Relaxed crystal structures

Ga4GeC4 (P63mc), relaxed in r2SCAN:
{"group": "P6_3mc", "cell": {"a": 3.337, "c": 22.948}, "sites": [["Ga", "2a", 0, 0, 0], ["Ga", "2b", "1/3", "2/3", 0.0925], ["Ga", "2b", "1/3", "2/3", 0.3097], ["Ga", "2b", "1/3", "2/3", 0.899], ["Ge", "2a", 0, 0, 0.1954], ["C", "2a", 0, 0, 0.1082], ["C", "2a", 0, 0, 0.3541], ["C", "2b", "1/3", "2/3", 0.2235], ["C", "2b", "1/3", "2/3", 0.9854]]}

Al4SnC4 (P63mc), relaxed in r2SCAN:
{"group": "P6_3mc", "cell": {"a": 3.388, "c": 22.577}, "sites": [["Al", "2a", 0, 0, 0], ["Al", "2b", "1/3", "2/3", 0.08], ["Al", "2b", "1/3", "2/3", 0.3135], ["Al", "2b", "1/3", "2/3", 0.9007], ["Sn", "2a", 0, 0, 0.1921], ["C", "2a", 0, 0, 0.0953], ["C", "2a", 0, 0, 0.3569], ["C", "2b", "1/3", "2/3", 0.2284], ["C", "2b", "1/3", "2/3", 0.9855]]}

Ga4SiC4 (P63mc), relaxed in r2SCAN:
{"group": "P6_3mc", "cell": {"a": 3.302, "c": 22.701}, "sites": [["Ga", "2a", 0, 0, 0], ["Ga", "2b", "1/3", "2/3", 0.0936], ["Ga", "2b", "1/3", "2/3", 0.3069], ["Ga", "2b", "1/3", "2/3", 0.8977], ["Si", "2a", 0, 0, 0.1936], ["C", "2a", 0, 0, 0.1106], ["C", "2a", 0, 0, 0.3523], ["C", "2b", "1/3", "2/3", 0.2194], ["C", "2b", "1/3", "2/3", 0.985]]}

Ga4SnC4 (P63mc), relaxed in r2SCAN:
{"group": "P6_3mc", "cell": {"a": 3.422, "c": 23.421}, "sites": [["Ga", "2a", 0, 0, 0], ["Ga", "2b", "1/3", "2/3", 0.0891], ["Ga", "2b", "1/3", "2/3", 0.3153], ["Ga", "2b", "1/3", "2/3", 0.9017], ["Sn", "2a", 0, 0, 0.1981], ["C", "2a", 0, 0, 0.1036], ["C", "2a", 0, 0, 0.3583], ["C", "2b", "1/3", "2/3", 0.2317], ["C", "2b", "1/3", "2/3", 0.9864]]}
